Relaxed structures: In0.8125Ga0.1875As/In0.8125Al0.1875As on In0.625Al0.375As(001)

Each layer is strained to the substrate's lattice, and an alloy is one quasirandom cell.

Bulk In0.8125Al0.1875As, strained in its (001) plane (In0.8125Al0.1875As), relaxed in r2SCAN+rVV10:
{"group": "C2", "cell": {"a": 11.856, "b": 11.856, "c": 12.169, "beta": 90.0}, "sites": [["Al", "2a", 0, 0.7457, 0], ["Al", "4c", 0.0001, 0.5022, 0.7524], ["As", "4c", 0.1129, 0.6249, 0.8752], ["As", "4c", 0.1189, 0.619, 0.3674], ["As", "4c", 0.1192, 0.3811, 0.1324], ["As", "4c", 0.1196, 0.382, 0.6347], ["As", "4c", 0.1199, 0.8681, 0.1153], ["As", "4c", 0.1253, 0.1255, 0.8772], ["As", "4c", 0.1255, 0.8744, 0.6229], ["As", "4c", 0.126, 0.1251, 0.375], ["In", "2a", 0, 0.2548, 0], ["In", "2b", 0, 0.2548, 0.5], ["In", "2b", 0, 0.7454, 0.5], ["In", "4c", 0.0006, 0.9975, 0.2476], ["In", "4c", 0.2455, 0.5002, 0.5003], ["In", "4c", 0.2457, 0.4999, 0.9997], ["In", "4c", 0.2478, 0.7496, 0.7524], ["In", "4c", 0.248, 0.7504, 0.2478]]}

A superlattice of the two layers (5 Al, 48 As, 5 Ga and 38 In atoms), relaxed in r2SCAN:
96
Lattice="8.3835 0 0 0 8.3835 0 0 0 36.5208" pbc="T T T"
Ga 4.237 4.24 0.765
In 8.343 4.236 0.758
In 4.231 8.34 0.765
In 8.331 8.331 0.766
As 2.195 4.223 2.146
As 6.193 4.29 2.288
As 2.1 8.364 2.262
As 6.267 8.271 2.405
In 2.139 2.139 3.748
In 6.253 2.125 3.795
Ga 6.243 6.244 3.815
In 2.127 6.253 3.794
As 8.286 6.27 5.208
As 0.017 2.101 5.276
As 4.277 6.194 5.326
As 4.183 2.195 5.393
Ga 4.211 4.208 6.812
In 8.375 4.204 6.811
In 4.204 8.37 6.82
In 8.369 8.361 6.813
As 2.199 4.206 8.254
As 6.193 4.191 8.276
As 6.278 0.003 8.395
As 2.104 8.378 8.373
In 2.139 2.139 9.898
In 6.252 2.137 9.903
In 6.249 6.249 9.898
In 2.137 6.252 9.892
As 8.378 2.104 11.421
As 0.003 6.277 11.399
As 4.206 2.2 11.542
As 4.191 6.192 11.519
Ga 4.208 4.211 12.985
In 8.369 4.203 12.976
In 4.204 8.375 12.983
In 8.36 8.369 12.981
As 2.194 4.183 14.403
As 2.099 0.016 14.517
As 6.194 4.278 14.471
As 6.27 8.285 14.585
In 2.139 2.136 16.045
In 6.252 2.125 15.999
Ga 6.243 6.246 15.984
In 2.126 6.254 16.001
As 8.272 6.269 17.39
As 8.364 2.101 17.531
As 4.292 6.186 17.507
As 4.222 2.198 17.649
Al 4.237 4.235 19.029
In 8.338 4.232 19.028
In 4.234 8.341 19.027
In 8.329 8.333 19.027
As 2.196 4.224 20.406
As 2.099 8.363 20.524
As 6.184 4.301 20.553
As 6.27 8.274 20.669
In 2.136 2.138 22.01
In 6.252 2.13 22.054
In 2.13 6.254 22.06
Al 6.251 6.251 22.075
As 0.015 2.103 23.539
As 8.287 6.272 23.469
As 4.288 6.185 23.585
As 4.181 2.197 23.655
Al 4.204 4.206 25.074
In 8.373 4.206 25.077
In 4.202 8.366 25.074
In 8.371 8.362 25.073
As 2.2 4.204 26.515
As 6.184 4.19 26.534
As 2.105 8.377 26.631
As 6.277 0.001 26.651
In 2.136 2.136 28.156
In 6.252 2.135 28.159
In 6.249 6.25 28.156
In 2.134 6.252 28.153
As 8.377 2.104 29.68
As 0.001 6.277 29.661
As 4.204 2.199 29.798
As 4.19 6.184 29.778
Al 4.205 4.204 31.239
In 8.365 4.202 31.238
In 4.205 8.373 31.235
In 8.361 8.371 31.24
As 2.195 4.182 32.657
As 6.184 4.287 32.726
As 2.103 0.015 32.774
As 6.269 8.286 32.844
Al 6.252 6.249 34.238
In 2.138 2.138 34.303
In 6.254 2.131 34.252
In 2.13 6.252 34.26
As 8.274 6.273 35.643
As 8.363 2.099 35.788
As 4.3 6.191 35.759
As 4.224 2.196 35.903
